Computed properties of Cd4Sb2Se (P-6m2)

Cd4Sb2Se was built from Mg4As2Se (P-6m2; itself a randomly generated crystal) by replacing Mg by Cd, then replacing As by Sb.

How was it computed?
VASP relaxed the cell in r2SCAN, with PBE PAW potentials (Se, Cd, Sb), a 450 eV cutoff, Gaussian smearing of 0.1 eV. A copy was also relaxed with PBEsol (VASP) and the machine-learned potential PET-OMAD-S.

Computing times, on virtual CPUs of a shared Intel Xeon server
Method | k-points | One run
r2SCAN (VASP) | 10×10×4 | not given
r2SCAN (GPAW) | 10×10×4 | 3.1 min on 8 CPUs
PBEsol (VASP) | 10×10×4 | not given
r2SCAN+D4 (VASP) | 10×10×4 | not given
PET-OMAD-S | n/a | under 1 s on 1 CPU
One run is the wall time to compute the 7-atom cell from scratch, at fixed geometry with those k-points, plus any analysis of its bands, orbitals and charges, which differs between methods.

A machine-learned potential finds that this structure, once disturbed, distorts and gains at least 32 meV per atom. The density of states is a broadened average over interpolated bands, and can be 20% or more from the value at the Fermi level itself.

What does the calculation predict?
Formation energy (eV/atom): r2SCAN gives −0.163, PBEsol gives −0.022, PET-OMAD-S gives −0.023
Volume per atom (Å³): r2SCAN gives 34.00, PBEsol gives 33.13, PET-OMAD-S gives 33.08
Density of states at E_F (states/eV per atom): r2SCAN gives 0.13, PBEsol gives 0.16

It has no band gap in r2SCAN.

What is known of its stability?
At 0 K, PET-OMAD-S finds a vibration that is very soft or unstable.

Where are the atoms?
Hexagonal, P-6m2 (No. 187), with a = 4.769 Å, c = 12.085 Å
Cd 2h (1/3, 2/3, 0.2550), 1b (0, 0, 1/2), 1a (0, 0, 0)
Sb 2g (0, 0, 0.2228)
Se 1d (1/3, 2/3, 1/2)